Relaxed structures from a DFT study of Si on As's site at the As core of the Frank partial of vacancy type in GaAs (F-43m)

They can include metastable forms and reference structures, such as a clean host or a free molecule. Learned potentials proposed many of the starting structures, and made any amorphous part.

The defect in the dipole's cell (As307Ga308Si, net moment 0.5 μB), relaxed in r2SCAN:
616
Lattice="21.3215 -21.2769 -1.8854 20.0624 21.2769 1.9412 0 0 16.0337" pbc="T T T"
Ga 26.289 -11.043 0.028
As 26.291 -8.584 0.033
Ga 28.538 -7.616 0.008
As 33.069 -7.456 0.033
Ga 7.866 -6.627 0.042
As 28.51 -5.207 0.023
Ga 24.009 -4.544 0.042
As 7.924 -4.171 0.03
Ga 30.555 -3.883 0.034
As 35.279 -3.736 0.05
Ga 10.283 -3.521 -0.029
Ga 3.355 -2.955 0.029
As 24.104 -2.109 0.039
Ga 29.543 -1.698 0.03
Ga 26.367 -1.222 0.022
As 3.498 -0.471 0.04
As 37.71 -0.356 0.048
As 19.106 -18.343 0.091
Ga 21.495 -17.582 0.093
As 21.584 -15.119 0.072
Ga 23.943 -14.341 0.059
Ga 16.948 -14.101 0.077
As 23.97 -11.877 0.05
As 17.001 -11.635 0.07
Ga 19.348 -10.95 0.065
Ga 12.433 -10.397 0.078
As 19.378 -8.499 0.063
As 12.444 -7.944 0.088
Ga 21.701 -7.756 0.053
Ga 14.813 -7.381 0.059
Ga 35.273 -6.263 0.051
As 21.707 -5.31 0.054
As 14.838 -4.949 0.058
Ga 17.187 -4.328 0.068
Ga 37.638 -2.852 0.055
As 17.242 -1.908 0.088
Ga 19.558 -1.174 0.068
Ga 12.599 -0.609 0.088
Ga 14.95 2.111 0.221
As 12.608 1.744 0.883
Ga 9.474 7.565 1.787
As 7.359 6.187 1.942
As 14.091 7.652 1.924
As 9.533 10.025 1.876
As 16.306 11.025 1.95
Ga 11.683 11.33 1.913
Ga 27.46 -14.29 2.036
As 27.473 -11.787 2.042
Ga 29.687 -10.626 2.016
As 29.76 -8.161 2.032
Ga 25.151 -7.769 2.04
Ga 31.892 -6.787 2.041
As 25.15 -5.317 2.043
Ga 27.409 -4.388 2.027
As 31.888 -4.274 2.039
As 4.506 -3.832 2.031
Ga 6.897 -3.156 2.023
Ga 34.055 -2.935 2.047
As 27.728 -1.956 2.032
Ga 22.996 -1.248 2.048
As 7.168 -0.645 2.005
As 34.066 -0.305 2.04
Ga 4.821 0.311 2.02
Ga 31.877 0.994 2.029
As 22.99 1.18 2.044
Ga 25.298 1.955 2.031
As 4.972 2.816 2.01
As 32.157 3.478 2.021
Ga 7.38 3.61 2.011
Ga 34.543 4.032 2.023
As 25.303 4.364 2.022
As 18.538 4.523 2.044
Ga 27.649 4.931 2.019
Ga 20.825 5.304 2.026
As 34.652 6.519 2.013
As 27.725 7.366 2.004
As 20.845 7.743 1.993
Ga 30.106 7.87 2.007
Ga 23.159 8.484 1.996
Ga 16.334 8.582 1.963
As 30.124 10.328 1.998
As 23.186 10.926 1.981
Ga 25.527 11.61 1.987
Ga 18.611 11.867 1.964
As 25.562 14.055 1.976
As 18.636 14.322 1.955
Ga 20.976 15.106 1.965
As 21.044 17.565 1.958
As 22.681 -18.408 2.102
Ga 17.939 -17.492 2.094
As 25.119 -15.149 2.068
As 18.063 -15.012 2.081
Ga 20.426 -14.28 2.078
As 20.48 -11.815 2.068
As 13.546 -11.334 2.071
Ga 22.816 -11.048 2.056
Ga 15.901 -10.714 2.074
As 22.841 -8.589 2.054
As 15.92 -8.263 2.073
As 8.96 -7.56 2.053
Ga 18.27 -7.622 2.068
Ga 11.313 -6.951 2.065
As 18.292 -5.185 2.071
As 11.315 -4.477 2.054
Ga 20.608 -4.455 2.06
Ga 13.722 -4.098 2.063
As 20.689 -2.018 2.062
As 13.696 -1.7 2.051
Ga 16.073 -1.078 2.08
Ga 38.952 0.453 2.051
As 16.257 1.315 2.096
Ga 18.522 2.092 2.063
Ga 13.99 5.255 2.126
As 11.568 4.74 2.53
As 12.75 1.505 3.397
As 10.849 6.878 3.665
Ga 12.894 8.275 3.906
As 12.89 10.71 3.924
As 15.147 14.249 3.943
As 17.501 17.598 3.948
As 19.968 20.876 3.948
Ga 26.276 -11.041 4.046
As 26.282 -8.581 4.048
As 12.448 -7.935 4.045
Ga 28.514 -7.584 4.028
As 33.074 -7.469 4.043
As 28.497 -5.184 4.039
Ga 24.012 -4.546 4.049
Ga 30.554 -3.88 4.041
As 35.279 -3.737 4.049
Ga 3.354 -2.958 4.026
Ga 29.542 -1.696 4.008
Ga 26.369 -1.228 4.045
As 3.498 -0.475 3.998
Ga 1.163 0.395 3.996
As 30.535 0.501 4.037
Ga 35.36 0.515 4.036
As 26.4 1.153 4.044
Ga 15.043 2.113 4.034
As 8.553 2.609 4.043
As 35.617 3.048 4.032
Ga 3.753 3.648 3.993
As 28.737 4.121 4.042
As 21.916 4.454 4.037
Ga 31.126 4.481 4.037
Ga 24.222 5.196 4.042
Ga 17.431 5.348 4.046
As 31.211 6.941 4.017
Ga 33.577 7.482 4.02
As 24.272 7.626 4
As 17.438 7.78 3.987
Ga 26.613 8.282 3.987
Ga 19.734 8.588 3.998
As 26.642 10.716 3.985
As 19.748 11.036 3.975
Ga 29.018 11.259 4
Ga 15.129 11.77 3.952
Ga 22.074 11.801 3.982
As 22.119 14.256 3.972
Ga 24.473 14.975 3.981
Ga 17.465 15.129 3.956
Ga 19.871 18.399 3.957
As 19.107 -18.344 4.102
Ga 21.496 -17.585 4.107
As 21.582 -15.121 4.085
Ga 23.939 -14.345 4.075
Ga 16.946 -14.107 4.082
As 23.962 -11.879 4.064
As 17.001 -11.641 4.075
Ga 19.349 -10.951 4.073
Ga 12.439 -10.388 4.061
As 19.38 -8.501 4.07
Ga 21.704 -7.757 4.06
Ga 14.812 -7.364 4.083
Ga 7.858 -6.627 4.057
Ga 35.274 -6.265 4.057
As 21.711 -5.312 4.061
As 14.834 -4.926 4.087
Ga 17.187 -4.324 4.078
As 7.9 -4.158 4.058
Ga 37.637 -2.851 4.062
As 24.105 -2.112 4.053
As 17.244 -1.905 4.065
Ga 19.558 -1.167 4.057
Ga 12.708 -0.788 4.124
As 37.708 -0.354 4.053
Ga 8.236 0.102 4.133
As 19.563 1.264 4.093
Ga 21.862 2.019 4.05
As 15.171 4.507 4.088
Ga 10.273 -3.646 4.167
Ga 11.026 3.094 4.253
As 10.35 -1.226 4.807
Ga 28.615 1.83 4.799
Ga 9.559 7.322 5.788
As 9.598 9.874 5.834
As 7.348 6.144 5.902
As 13.993 7.525 5.94
Ga 11.684 11.308 5.926
Ga 27.496 -14.315 6.049
As 27.489 -11.806 6.037
Ga 29.716 -10.67 5.958
As 29.773 -8.19 6.005
Ga 31.89 -6.785 6.039
Ga 27.407 -4.379 6.047
As 31.888 -4.268 6.046
As 4.469 -3.847 6.04
As 27.746 -1.951 6.046
As 34.126 -0.336 6.048
Ga 4.664 0.334 6.028
Ga 31.935 0.873 6.038
Ga 25.224 1.915 6.038
As 4.953 2.818 5.999
As 32.154 3.414 6.029
Ga 7.379 3.593 6.016
Ga 34.528 4.022 6.034
As 25.343 4.344 6.028
Ga 27.673 5.065 6.024
Ga 20.808 5.294 6.042
As 34.649 6.511 6.026
As 27.711 7.463 6.011
As 20.857 7.736 5.998
Ga 30.108 7.888 6.015
Ga 16.248 8.516 5.981
Ga 23.168 8.485 6.003
As 30.132 10.341 6.007
As 23.188 10.925 5.989
As 16.282 10.979 5.962
Ga 25.532 11.592 5.996
Ga 18.59 11.844 5.975
As 25.561 14.042 5.988
As 18.626 14.307 5.963
Ga 20.968 15.098 5.971
As 21.041 17.559 5.962
As 22.692 -18.407 6.115
Ga 17.936 -17.49 6.102
As 25.138 -15.151 6.076
As 18.06 -15.01 6.09
Ga 20.421 -14.279 6.087
As 20.477 -11.815 6.078
As 13.537 -11.314 6.078
Ga 22.812 -11.045 6.068
Ga 15.899 -10.727 6.078
As 22.839 -8.586 6.065
As 15.923 -8.283 6.074
Ga 25.148 -7.763 6.052
As 8.973 -7.568 6.059
Ga 18.268 -7.628 6.075
Ga 11.36 -7.087 6.077
As 25.15 -5.312 6.055
As 18.29 -5.193 6.077
As 11.409 -4.662 6.083
Ga 20.604 -4.461 6.066
Ga 13.745 -4.008 6.098
Ga 6.839 -3.166 6.061
Ga 34.07 -2.951 6.054
As 20.662 -2.026 6.068
As 13.854 -1.565 6.137
Ga 22.974 -1.259 6.055
Ga 16.203 -1.034 6.087
As 6.924 -0.637 6.081
Ga 38.959 0.451 6.059
As 22.946 1.168 6.051
As 16.059 1.369 6.138
Ga 18.389 2.108 6.082
As 18.508 4.535 6.071
Ga 13.896 5.075 6.075
As 12.107 3.434 6.386
As 10.382 -1.189 7.337
Ga 28.615 1.832 7.272
As 10.705 6.86 7.846
Ga 12.828 8.199 7.938
As 12.874 10.662 7.936
Ga 26.288 -11.043 8.045
As 26.29 -8.584 8.05
Ga 28.537 -7.617 8.024
As 33.069 -7.456 8.05
As 28.51 -5.207 8.04
As 7.915 -4.167 8.048
Ga 10.281 -3.618 7.988
Ga 3.354 -2.956 8.047
Ga 29.543 -1.698 8.047
Ga 26.367 -1.223 8.038
Ga 8.329 0.2 7.964
Ga 1.16 0.396 8.034
As 30.533 0.501 8.037
As 26.402 1.157 8.033
As 8.586 2.818 8.047
As 35.617 3.045 8.039
Ga 3.773 3.648 8.006
As 28.736 4.127 8.011
As 21.923 4.451 8.04
Ga 31.126 4.483 8.018
Ga 24.226 5.194 8.015
As 31.211 6.942 8.018
Ga 33.573 7.497 8.024
As 24.269 7.624 8.012
As 17.446 7.779 7.982
Ga 26.61 8.279 8.032
Ga 19.74 8.585 7.992
As 26.638 10.711 8.011
As 19.748 11.032 7.98
Ga 29.011 11.255 8.01
Ga 15.109 11.756 7.958
Ga 22.072 11.796 7.989
As 15.141 14.243 7.952
As 22.11 14.249 7.98
Ga 24.46 14.962 7.986
Ga 17.462 15.127 7.963
As 17.503 17.599 7.955
Ga 19.877 18.402 7.964
As 19.991 20.88 7.956
As 19.106 -18.343 8.108
Ga 21.495 -17.582 8.111
As 21.584 -15.118 8.09
Ga 23.942 -14.341 8.078
Ga 16.947 -14.101 8.094
As 23.969 -11.877 8.067
As 17.001 -11.636 8.087
Ga 19.348 -10.95 8.082
Ga 12.431 -10.399 8.094
As 19.379 -8.5 8.08
As 12.445 -7.946 8.107
Ga 21.702 -7.756 8.07
Ga 14.815 -7.387 8.075
Ga 7.866 -6.634 8.06
Ga 35.273 -6.263 8.068
As 21.708 -5.31 8.07
As 14.846 -4.957 8.076
Ga 24.009 -4.544 8.058
Ga 17.192 -4.327 8.084
Ga 30.555 -3.884 8.051
As 35.279 -3.736 8.067
Ga 37.638 -2.852 8.072
As 24.105 -2.11 8.056
As 17.246 -1.909 8.106
Ga 19.559 -1.173 8.085
Ga 12.702 -0.599 8.11
As 3.495 -0.471 8.058
As 37.708 -0.355 8.065
Ga 35.36 0.513 8.061
As 19.57 1.258 8.055
Ga 21.865 2.017 8.056
As 15.111 4.52 8.119
Ga 17.386 5.348 8.08
Ga 14.954 2.116 8.238
Ga 10.73 4.349 8.166
As 12.602 1.732 8.891
Ga 9.472 7.565 9.805
As 14.092 7.654 9.942
As 9.533 10.026 9.894
Ga 11.684 11.33 9.93
Ga 29.686 -10.625 10.033
As 29.76 -8.161 10.048
Ga 27.408 -4.388 10.044
As 4.506 -3.833 10.049
As 27.728 -1.956 10.047
As 7.17 -0.651 10.042
Ga 4.815 0.313 10.037
Ga 31.876 0.993 10.046
Ga 25.297 1.955 10.048
As 4.971 2.816 10.028
As 32.157 3.477 10.037
Ga 7.382 3.598 10.043
Ga 34.542 4.031 10.04
As 25.302 4.363 10.038
Ga 27.648 4.931 10.035
Ga 20.825 5.305 10.042
As 7.361 6.18 9.957
As 34.652 6.518 10.029
As 27.724 7.364 10.02
As 20.845 7.744 10.009
Ga 30.104 7.869 10.023
Ga 23.159 8.484 10.012
Ga 16.336 8.583 9.98
As 30.124 10.326 10.015
As 23.187 10.926 9.998
As 16.306 11.025 9.967
Ga 25.527 11.61 10.004
Ga 18.611 11.867 9.981
As 25.563 14.056 9.994
As 18.636 14.322 9.971
Ga 20.976 15.106 9.982
As 21.044 17.565 9.975
As 22.682 -18.409 10.12
Ga 17.939 -17.491 10.111
As 25.12 -15.15 10.084
As 18.063 -15.012 10.098
Ga 20.426 -14.28 10.095
Ga 27.462 -14.292 10.053
As 20.479 -11.815 10.085
As 27.474 -11.789 10.057
As 13.547 -11.335 10.087
Ga 22.816 -11.048 10.074
Ga 15.9 -10.715 10.09
As 22.841 -8.589 10.071
As 15.922 -8.265 10.09
Ga 25.15 -7.769 10.057
As 8.959 -7.561 10.072
Ga 18.27 -7.623 10.084
Ga 11.31 -6.953 10.081
Ga 31.891 -6.787 10.058
As 25.15 -5.317 10.059
As 18.294 -5.186 10.088
As 11.322 -4.475 10.093
Ga 20.609 -4.454 10.077
As 31.887 -4.273 10.057
Ga 13.731 -4.112 10.081
Ga 6.897 -3.162 10.053
Ga 34.055 -2.935 10.064
As 20.691 -2.018 10.078
As 13.705 -1.718 10.092
Ga 22.998 -1.248 10.064
Ga 16.079 -1.077 10.098
As 34.066 -0.306 10.057
Ga 38.951 0.453 10.067
As 22.991 1.18 10.062
As 16.257 1.315 10.113
Ga 18.522 2.093 10.08
As 18.538 4.523 10.061
Ga 13.992 5.259 10.146
As 11.571 4.74 10.558
As 12.746 1.489 11.404
As 10.848 6.88 11.683
Ga 12.895 8.276 11.925
As 12.89 10.71 11.942
Ga 28.513 -7.584 12.045
Ga 3.355 -2.958 12.046
Ga 29.541 -1.696 12.035
As 3.498 -0.476 12.016
Ga 1.163 0.394 12.011
Ga 15.036 2.109 12.048
As 35.617 3.047 12.049
Ga 3.755 3.647 12.017
As 31.211 6.94 12.033
Ga 33.577 7.482 12.036
As 24.272 7.625 12.017
As 17.438 7.779 12.004
Ga 26.612 8.282 12.003
Ga 19.734 8.587 12.014
As 26.642 10.715 12.002
As 19.748 11.035 11.992
Ga 29.017 11.258 12.016
Ga 15.129 11.77 11.969
Ga 22.074 11.8 11.999
As 15.147 14.249 11.96
As 22.119 14.255 11.989
Ga 24.474 14.973 12
Ga 17.465 15.129 11.973
As 17.501 17.598 11.965
Ga 19.871 18.399 11.974
As 19.966 20.876 11.965
As 19.107 -18.344 12.119
Ga 21.497 -17.586 12.124
As 21.582 -15.122 12.102
Ga 23.94 -14.345 12.092
Ga 16.946 -14.106 12.099
As 23.962 -11.879 12.08
As 17.001 -11.64 12.092
Ga 19.348 -10.951 12.09
Ga 26.276 -11.042 12.062
Ga 12.439 -10.387 12.075
As 26.282 -8.581 12.064
As 19.38 -8.501 12.087
As 12.447 -7.935 12.061
Ga 21.703 -7.757 12.077
As 33.074 -7.469 12.06
Ga 14.812 -7.365 12.099
Ga 7.86 -6.622 12.076
Ga 35.274 -6.265 12.074
As 21.711 -5.312 12.079
As 28.496 -5.184 12.056
As 14.835 -4.93 12.11
Ga 24.012 -4.546 12.066
Ga 17.186 -4.324 12.092
As 7.904 -4.155 12.083
Ga 30.553 -3.881 12.059
As 35.279 -3.737 12.066
Ga 37.638 -2.851 12.079
As 24.105 -2.112 12.07
As 17.248 -1.905 12.082
Ga 19.561 -1.167 12.071
Ga 26.369 -1.228 12.062
As 37.708 -0.354 12.07
As 30.535 0.5 12.055
Ga 35.36 0.515 12.053
As 26.401 1.153 12.061
As 19.562 1.264 12.11
Ga 21.86 2.019 12.066
As 8.555 2.599 12.066
As 28.737 4.121 12.059
As 15.17 4.504 12.107
As 21.916 4.453 12.053
Ga 31.125 4.481 12.054
Ga 24.222 5.195 12.058
Ga 17.43 5.346 12.064
Ga 10.274 -3.619 12.206
Ga 12.685 -0.801 12.154
Ga 8.268 0.082 12.169
Ga 11.027 3.079 12.27
Ga 28.615 1.83 12.815
As 10.351 -1.22 12.866
Ga 9.558 7.323 13.809
As 7.348 6.144 13.917
As 9.598 9.874 13.85
Ga 11.683 11.308 13.944
Ga 29.716 -10.67 13.975
As 29.773 -8.19 14.021
Ga 4.678 0.327 14.043
As 4.958 2.815 14.017
As 32.154 3.414 14.046
Ga 7.386 3.593 14.042
As 25.343 4.345 14.044
Ga 27.673 5.065 14.04
As 34.649 6.511 14.043
As 13.993 7.523 13.958
As 27.711 7.463 14.027
As 20.857 7.735 14.015
Ga 30.109 7.888 14.031
Ga 16.248 8.515 13.998
Ga 23.168 8.485 14.019
As 30.132 10.341 14.023
As 23.188 10.925 14.005
As 16.281 10.979 13.979
Ga 25.532 11.593 14.012
Ga 18.59 11.844 13.991
As 25.563 14.043 14.007
As 18.626 14.306 13.98
Ga 20.968 15.098 13.989
As 21.042 17.559 13.979
As 22.693 -18.408 14.131
Ga 17.937 -17.491 14.119
As 25.138 -15.152 14.092
As 18.06 -15.01 14.107
Ga 20.422 -14.279 14.103
Ga 27.496 -14.314 14.064
As 20.477 -11.814 14.095
As 27.489 -11.805 14.053
As 13.536 -11.313 14.094
Ga 22.813 -11.045 14.084
Ga 15.899 -10.727 14.096
As 22.839 -8.586 14.082
As 15.921 -8.281 14.093
Ga 25.148 -7.764 14.069
As 8.975 -7.565 14.077
Ga 18.267 -7.627 14.092
Ga 11.363 -7.076 14.091
Ga 31.889 -6.785 14.056
As 25.15 -5.313 14.072
As 18.287 -5.192 14.095
As 11.399 -4.658 14.119
Ga 20.603 -4.461 14.083
Ga 27.407 -4.379 14.064
As 31.888 -4.268 14.063
Ga 13.732 -3.995 14.111
As 4.472 -3.847 14.058
Ga 6.841 -3.152 14.088
Ga 34.071 -2.951 14.071
As 20.661 -2.026 14.085
As 27.747 -1.951 14.063
Ga 22.974 -1.259 14.072
Ga 16.196 -1.042 14.1
As 6.931 -0.631 14.113
As 34.127 -0.336 14.065
Ga 38.961 0.451 14.076
Ga 31.936 0.873 14.056
As 22.945 1.168 14.068
Ga 25.224 1.915 14.055
Ga 18.383 2.106 14.097
Ga 34.528 4.022 14.051
As 18.509 4.534 14.087
Ga 13.897 5.073 14.094
Ga 20.809 5.293 14.058
As 13.851 -1.554 14.168
As 16.053 1.365 14.154
As 12.107 3.434 14.403
Si 10.391 -1.184 15.345
Ga 28.616 1.832 15.289
As 10.705 6.85 15.863
Ga 8.439 0.15 15.979
Ga 3.775 3.646 16.021
As 28.736 4.128 16.028
Ga 31.127 4.483 16.034
Ga 24.228 5.194 16.031
As 31.21 6.943 16.034
Ga 33.574 7.497 16.04
As 24.27 7.625 16.029
As 17.447 7.78 15.999
Ga 12.824 8.195 15.955
Ga 26.611 8.279 16.048
Ga 19.741 8.585 16.009
As 12.873 10.66 15.953
As 26.639 10.712 16.028
As 19.748 11.032 15.997
Ga 29.013 11.258 16.025
Ga 15.108 11.755 15.974
Ga 22.072 11.796 16.006
As 15.14 14.242 15.969
As 22.11 14.249 15.996
Ga 24.46 14.965 16.003
Ga 17.461 15.127 15.98
As 17.503 17.599 15.972
Ga 19.878 18.402 15.981
As 19.993 20.879 15.973
Ga 1.165 0.395 16.051
As 30.534 0.501 16.054
Ga 35.361 0.513 16.078
As 26.402 1.158 16.05
As 19.567 1.258 16.071
Ga 21.864 2.016 16.072
As 8.585 2.814 16.068
As 35.617 3.045 16.056
As 15.116 4.519 16.135
As 21.923 4.451 16.057
Ga 17.388 5.349 16.096
Ga 10.707 4.331 16.176
